Relaxed structures: P63/mmc Ta4AlC3(0001) on I-42d CaGeN2(101)

6 cells of Ta4AlC3(0001) on 2 of CaGeN2(101), with [1-100] along [010]; the film is strained by +0.6% and −4.7% in the plane and +2.1% along its normal. The learned potential PET-MAD placed the film on the substrate, for up to three pairs of terminations. DFT then relaxed up to 6 Å on each side of the interface, with the rest of the substrate held and the rest of the film rigid, and the same atoms of each slab alone.

The interface (6 Al, 18 C, 20 Ca, 20 Ge, 40 N and 24 Ta atoms), relaxed in r2SCAN+rVV10:
128
Lattice="2.8293 4.6408 0 -7.6122 4.6408 0 0 0 46.08" pbc="T T F"
N -3.811 7.662 6.635
Ca -1.701 7.029 6.787
Ca -5.708 6.604 7.132
N 0.769 4.032 8.095
N -4.566 4.296 8.084
Ge -3.563 8.45 8.246
Ge -0.967 3.921 8.498
N -1.904 5.426 8.687
N -7.094 5.37 8.947
Ge 1.545 5.361 9.232
N -1.768 2.534 9.291
Ge -3.708 5.375 9.283
N -4.043 7.179 9.569
Ca -1.131 7.015 10.241
Ca 1.332 2.42 10.375
N -4.175 4.627 10.93
N 0.833 4.768 10.873
Ca -6.458 3.982 11.424
Ca -1.382 3.974 11.486
N 0.273 1.425 12.313
N -2.119 6.066 12.313
Ge -1.516 0.924 12.51
Ge -3.907 5.565 12.51
N -2.338 2.513 13.049
N -4.729 7.153 13.049
Ge -4.126 2.516 13.587
Ge 1.095 2.516 13.587
N -4.5 4.335 13.785
N 0.721 4.335 13.785
Ca -6.737 4.107 14.665
Ca -1.516 4.107 14.665
N 0.502 1.789 15.203
N -1.89 6.43 15.203
Ca -1.735 1.058 15.742
Ca -4.126 5.698 15.742
N -2.557 3.15 16.621
N -4.948 7.791 16.621
Ge -4.345 2.649 16.819
Ge 0.876 2.649 16.819
N -5.167 4.237 17.357
N 0.054 4.237 17.357
Ge -6.956 4.24 17.896
Ge -1.735 4.24 17.896
N 0.283 1.419 18.093
N -2.109 6.06 18.093
Ca -1.954 1.191 18.973
Ca -4.345 5.832 18.973
N -2.328 3.514 19.511
N -4.719 8.155 19.511
Ca -4.564 2.782 20.05
Ca 0.657 2.783 20.05
N -5.386 4.875 20.93
N -0.165 4.875 20.93
Ge -7.174 4.374 21.127
Ge -1.954 4.374 21.127
N -0.384 1.322 21.666
N -2.776 5.962 21.666
Ge -2.173 1.325 22.204
Ge -4.564 5.965 22.204
N -2.546 3.144 22.401
N -4.938 7.785 22.401
Ca -4.726 2.964 23.369
Ca 0.482 2.945 23.482
N 0.109 5.239 23.849
N -5.085 5.266 23.867
Ca -7.474 4.644 24.121
Ca -2.245 4.676 24.072
N -0.582 1.933 25.411
Ge -2.388 1.497 25.482
N -3.252 3.141 25.468
Ge -4.806 6.211 25.495
N -2.963 6.606 25.458
N 1.891 3.142 25.636
Ge -4.813 3.216 26.438
Ge 0.324 3.026 26.789
N -5.325 4.962 26.795
N -0.063 4.92 26.894
Ca -0.114 0.182 27.018
Ca -2.44 4.79 27.016
N -4.231 2.979 28.205
Ta -5.16 4.948 29.337
Ta 0.056 4.92 29.387
Ta -0.097 1.908 29.535
Ta -2.695 3.383 29.635
Ta -2.5 6.547 29.583
Ta -5.051 8.021 29.642
C -0.871 3.446 30.743
C 1.78 4.988 30.731
C -0.745 6.442 30.725
C -5.979 6.467 30.712
C -3.478 4.93 30.767
C -3.28 8.088 30.753
Ta -1.84 1.865 32.047
Ta 0.852 3.423 32.039
Ta -6.888 4.987 32.016
Ta -1.662 4.982 32.036
Ta -4.386 3.406 32.058
Ta -4.25 6.478 32.056
C -0.075 1.895 33.395
C -2.622 3.433 33.402
C -5.162 4.982 33.403
C 0.064 4.982 33.401
C -2.482 6.523 33.407
C -5.006 8.082 33.399
Ta -0.866 3.458 34.735
Ta -3.403 5.005 34.735
Ta 1.818 5.005 34.735
Ta -5.941 6.551 34.735
Ta -0.72 6.551 34.735
Ta -3.257 8.098 34.735
C -1.8 1.929 36.044
C -4.337 3.476 36.044
C 0.884 3.476 36.044
C -6.875 5.023 36.044
C -1.654 5.023 36.044
C -4.191 6.57 36.044
Ta -0.046 1.954 37.281
Ta -2.583 3.501 37.281
Ta -5.12 5.048 37.281
Ta 0.1 5.048 37.281
Ta -2.437 6.595 37.281
Ta -4.975 8.142 37.281
Al -0.828 3.511 39.501
Al -3.365 5.058 39.501
Al 1.855 5.058 39.501
Al -5.903 6.605 39.501
Al -0.682 6.605 39.501
Al -3.22 8.152 39.501

The strained slab of P63/mmc Ta4AlC3(0001) alone (6 Al, 18 C and 24 Ta atoms), relaxed in r2SCAN+rVV10:
48
Lattice="2.8293 4.6408 0 -7.6122 4.6408 0 0 0 23.04" pbc="T T F"
Ta -0.043 1.865 6.568
Ta -2.58 3.412 6.568
Ta -5.118 4.959 6.568
Ta 0.103 4.959 6.568
Ta -2.434 6.505 6.568
Ta -4.972 8.053 6.568
C -0.833 3.423 7.741
C -3.371 4.97 7.741
C 1.85 4.97 7.741
C -5.908 6.516 7.741
C -0.687 6.516 7.741
C -3.225 8.063 7.741
Ta -1.771 1.884 9.055
Ta -4.308 3.431 9.055
Ta 0.912 3.431 9.055
Ta -6.846 4.978 9.055
Ta -1.625 4.978 9.055
Ta -4.163 6.525 9.055
C -0.016 1.908 10.416
C -2.554 3.455 10.416
C -5.091 5.002 10.416
C 0.13 5.002 10.415
C -2.408 6.549 10.415
C -4.945 8.096 10.416
Ta -0.799 3.477 11.75
Ta -3.337 5.024 11.75
Ta 1.884 5.024 11.75
Ta -5.874 6.571 11.75
Ta -0.653 6.571 11.75
Ta -3.191 8.118 11.75
C -1.733 1.948 13.059
C -4.271 3.495 13.059
C 0.95 3.495 13.059
C -6.808 5.042 13.059
C -1.587 5.042 13.059
C -4.125 6.589 13.059
Ta 0.021 1.973 14.296
Ta -2.517 3.52 14.296
Ta -5.054 5.067 14.296
Ta 0.167 5.067 14.296
Ta -2.371 6.614 14.296
Ta -4.908 8.161 14.296
Al -0.762 3.53 16.516
Al -3.299 5.077 16.516
Al 1.922 5.077 16.516
Al -5.836 6.624 16.516
Al -0.616 6.624 16.516
Al -3.153 8.171 16.516

The interface (6 Al, 18 C, 20 Ca, 20 Ge, 40 N and 24 Ta atoms), relaxed in r2SCAN+rVV10:
128
Lattice="2.8293 4.6408 0 -7.6122 4.6408 0 0 0 46.08" pbc="T T F"
Ca -2.931 5.706 6.581
N -3.939 7.614 6.65
Ca -5.97 6.764 7.17
N -4.592 4.623 7.936
N 0.731 4.057 8.191
Ge -3.473 8.477 8.164
Ge -0.987 3.895 8.628
N -1.95 5.381 8.77
N -7.101 5.384 8.918
Ge 1.564 5.356 9.314
Ge -3.76 5.457 9.359
N -1.736 2.525 9.487
N -3.878 7.282 9.621
Ca -1.195 7.051 10.214
Ca 1.387 2.386 10.425
N -4.269 4.69 10.957
N 0.894 4.707 10.952
Ca -6.487 3.998 11.492
Ca -1.325 3.96 11.576
N 0.273 1.425 12.368
N -2.119 6.066 12.368
Ge -1.516 0.924 12.565
Ge -3.907 5.565 12.565
N -2.338 2.513 13.104
N -4.729 7.153 13.104
Ge -4.126 2.516 13.642
Ge 1.095 2.516 13.642
N -4.5 4.335 13.84
N 0.721 4.335 13.84
Ca -6.737 4.107 14.719
Ca -1.516 4.107 14.719
N 0.502 1.789 15.258
N -1.89 6.43 15.258
Ca -1.735 1.058 15.796
Ca -4.126 5.698 15.796
N -2.557 3.15 16.676
N -4.948 7.791 16.676
Ge -4.345 2.649 16.873
Ge 0.876 2.649 16.873
N -5.167 4.237 17.412
N 0.054 4.237 17.412
Ge -6.956 4.24 17.951
Ge -1.735 4.24 17.951
N 0.283 1.419 18.148
N -2.109 6.06 18.148
Ca -1.954 1.191 19.028
Ca -4.345 5.832 19.028
N -2.328 3.514 19.566
N -4.719 8.155 19.566
Ca -4.564 2.782 20.105
Ca 0.657 2.783 20.105
N -5.386 4.875 20.984
N -0.165 4.875 20.984
Ge -7.174 4.374 21.182
Ge -1.954 4.374 21.182
N -0.384 1.322 21.72
N -2.776 5.962 21.72
Ge -2.173 1.325 22.259
Ge -4.564 5.965 22.259
N -2.546 3.144 22.456
N -4.938 7.785 22.456
Ca -4.729 2.968 23.421
Ca 0.484 2.944 23.536
N 0.114 5.237 23.906
N -5.088 5.268 23.923
Ca -2.242 4.676 24.125
Ca -7.48 4.648 24.172
Ge -2.387 1.498 25.537
N -0.581 1.936 25.467
N -3.251 3.143 25.521
Ge -4.806 6.212 25.549
N -2.962 6.607 25.512
N 1.892 3.143 25.692
Ge -4.812 3.217 26.491
Ge 0.325 3.029 26.844
N -0.062 4.922 26.95
N -5.322 4.963 26.851
Ca -0.11 0.184 27.072
Ca -2.44 4.791 27.069
N -4.23 2.978 28.258
Ta -5.159 4.949 29.389
Ta 0.057 4.92 29.438
Ta -0.097 1.908 29.589
Ta -2.5 6.548 29.636
Ta -2.695 3.384 29.688
Ta -5.051 8.022 29.694
C -0.871 3.447 30.796
C -3.477 4.93 30.82
C 1.78 4.989 30.784
C -0.745 6.442 30.778
C -5.979 6.468 30.765
C -3.28 8.089 30.805
Ta -1.839 1.866 32.1
Ta -4.386 3.407 32.111
Ta 0.852 3.423 32.092
Ta -6.887 4.988 32.069
Ta -1.662 4.983 32.089
Ta -4.25 6.478 32.109
C -0.074 1.895 33.447
C -2.621 3.434 33.455
C -5.162 4.982 33.456
C 0.064 4.983 33.455
C -2.482 6.524 33.46
C -5.005 8.083 33.452
Ta -0.865 3.458 34.788
Ta -3.403 5.005 34.788
Ta 1.818 5.005 34.788
Ta -5.94 6.552 34.788
Ta -0.72 6.552 34.788
Ta -3.257 8.099 34.788
C -1.799 1.929 36.097
C -4.337 3.477 36.097
C 0.884 3.477 36.097
C -6.874 5.023 36.097
C -1.654 5.023 36.097
C -4.191 6.57 36.097
Ta -0.045 1.955 37.334
Ta -2.583 3.502 37.334
Ta -5.12 5.049 37.334
Ta 0.101 5.049 37.334
Ta -2.437 6.596 37.334
Ta -4.974 8.142 37.334
Al -0.828 3.512 39.554
Al -3.365 5.059 39.554
Al 1.855 5.059 39.554
Al -5.903 6.606 39.554
Al -0.682 6.606 39.554
Al -3.219 8.153 39.554

The interface (6 Al, 18 C, 20 Ca, 20 Ge, 40 N and 24 Ta atoms), relaxed in r2SCAN+rVV10:
128
Lattice="2.8293 4.6408 0 -7.6122 4.6408 0 0 0 46.08" pbc="T T F"
N -3.811 7.662 6.85
Ca -1.701 7.029 7.002
Ca -5.708 6.604 7.348
N 0.769 4.032 8.31
N -4.566 4.296 8.299
Ge -3.563 8.45 8.461
Ge -0.967 3.921 8.714
N -1.904 5.426 8.902
N -7.094 5.37 9.162
Ge 1.545 5.361 9.447
N -1.768 2.534 9.507
Ge -3.708 5.375 9.498
N -4.043 7.179 9.784
Ca -1.131 7.015 10.456
Ca 1.332 2.42 10.59
N -4.175 4.627 11.146
N 0.833 4.768 11.088
Ca -6.458 3.982 11.639
Ca -1.382 3.974 11.701
N 0.273 1.425 12.528
N -2.119 6.066 12.528
Ge -1.516 0.924 12.726
Ge -3.907 5.565 12.726
N -2.338 2.513 13.264
N -4.729 7.153 13.264
Ge -4.126 2.516 13.803
Ge 1.095 2.516 13.803
N -4.5 4.335 14
N 0.721 4.335 14
Ca -6.737 4.107 14.88
Ca -1.516 4.107 14.88
N 0.502 1.789 15.418
N -1.89 6.43 15.418
Ca -1.735 1.058 15.957
Ca -4.126 5.698 15.957
N -2.557 3.15 16.837
N -4.948 7.791 16.837
Ge -4.345 2.649 17.034
Ge 0.876 2.649 17.034
N -5.167 4.237 17.572
N 0.054 4.237 17.572
Ge -6.956 4.24 18.111
Ge -1.735 4.24 18.111
N 0.283 1.419 18.308
N -2.109 6.06 18.308
Ca -1.954 1.191 19.188
Ca -4.345 5.832 19.188
N -2.328 3.514 19.727
N -4.719 8.155 19.727
Ca -4.564 2.782 20.265
Ca 0.657 2.783 20.265
N -5.386 4.875 21.145
N -0.165 4.875 21.145
Ge -7.174 4.374 21.342
Ge -1.954 4.374 21.342
N -0.384 1.322 21.881
N -2.776 5.962 21.881
Ge -2.173 1.325 22.419
Ge -4.564 5.965 22.419
N -2.546 3.144 22.617
N -4.938 7.785 22.617
Ca -4.768 2.988 23.499
Ca 0.502 2.943 23.659
N -5.157 5.26 24.062
N 0.135 5.251 24.096
Ca -2.22 4.651 24.338
Ca -7.478 4.647 24.353
N -3.004 6.637 25.413
N -0.547 1.94 25.637
Ge -4.797 6.217 25.643
Ge -2.366 1.544 25.713
N -3.249 3.163 25.798
N -5.658 7.827 25.806
Ge -4.922 3.143 26.551
Ge 0.403 3.054 26.893
N -5.264 4.952 27.04
N -0.014 4.93 27.131
Ca -0.138 0.266 27.434
Ca -2.445 4.814 27.429
N -2.247 6.975 28.161
Al -5.108 5.045 29.173
Al 0.174 5.076 29.181
Al -1.304 2.653 29.348
Al 1.374 2.78 29.345
Al -3.63 7.263 29.404
Al -3.852 2.838 29.468
Ta -0.241 0.364 31.443
Ta -2.65 4.976 31.516
Ta -0.079 3.477 31.596
Ta -2.757 1.881 31.651
Ta -5.315 3.479 31.666
Ta -5.139 6.529 31.652
C -0.995 1.905 32.807
C -3.545 3.475 32.832
C 1.675 3.481 32.808
C -6.144 5.025 32.813
C -0.915 5.003 32.814
C -3.395 6.544 32.833
Ta 0.716 1.917 34.107
Ta -1.809 3.486 34.102
Ta -4.346 5.032 34.119
Ta 0.873 5.027 34.101
Ta -1.668 6.564 34.112
Ta -4.201 8.132 34.107
C -0.208 0.4 35.457
C -2.746 1.947 35.457
C -5.283 3.494 35.457
C -0.062 3.494 35.457
C -2.6 5.041 35.457
C -5.137 6.588 35.457
Ta -0.99 1.976 36.801
Ta -3.527 3.523 36.801
Ta 1.694 3.523 36.801
Ta -6.065 5.069 36.801
Ta -0.844 5.069 36.801
Ta -3.381 6.616 36.801
C 0.756 1.985 38.106
C -1.781 3.532 38.106
C -4.318 5.079 38.106
C 0.902 5.079 38.106
C -1.635 6.626 38.106
C -4.173 8.173 38.106
Ta -0.182 0.447 39.344
Ta -2.72 1.994 39.344
Ta -5.257 3.541 39.344
Ta -0.036 3.541 39.344
Ta -2.574 5.088 39.344
Ta -5.111 6.635 39.344

The strained slab of P63/mmc Ta4AlC3(0001) alone (6 Al, 18 C and 24 Ta atoms), relaxed in r2SCAN+rVV10:
48
Lattice="2.8293 4.6408 0 -7.6122 4.6408 0 0 0 23.04" pbc="T T F"
Al 0.773 1.848 6.473
Al -1.764 3.395 6.473
Al -4.302 4.942 6.473
Al 0.919 4.942 6.473
Al -1.618 6.489 6.473
Al -4.156 8.036 6.473
Ta -0.16 0.319 8.762
Ta -2.698 1.865 8.762
Ta -5.235 3.413 8.762
Ta -0.014 3.413 8.762
Ta -2.552 4.959 8.762
Ta -5.089 6.506 8.762
C -0.947 1.881 9.984
C -3.485 3.429 9.984
C 1.736 3.429 9.984
C -6.022 4.975 9.984
C -0.801 4.975 9.984
C -3.339 6.522 9.984
Ta 0.8 1.893 11.28
Ta -1.737 3.44 11.28
Ta -4.275 4.987 11.28
Ta 0.946 4.987 11.28
Ta -1.591 6.534 11.28
Ta -4.129 8.081 11.28
C -0.129 0.369 12.627
C -2.667 1.916 12.627
C -5.204 3.463 12.627
C 0.017 3.463 12.627
C -2.521 5.01 12.627
C -5.058 6.557 12.627
Ta -0.911 1.945 13.971
Ta -3.448 3.492 13.971
Ta 1.773 3.492 13.971
Ta -5.985 5.039 13.971
Ta -0.765 5.039 13.971
Ta -3.302 6.585 13.971
C 0.836 1.954 15.276
C -1.702 3.501 15.276
C -4.239 5.048 15.276
C 0.981 5.048 15.276
C -1.556 6.595 15.276
C -4.093 8.142 15.276
Ta -0.103 0.416 16.514
Ta -2.641 1.963 16.514
Ta -5.178 3.51 16.514
Ta 0.043 3.51 16.514
Ta -2.495 5.057 16.514
Ta -5.032 6.604 16.514
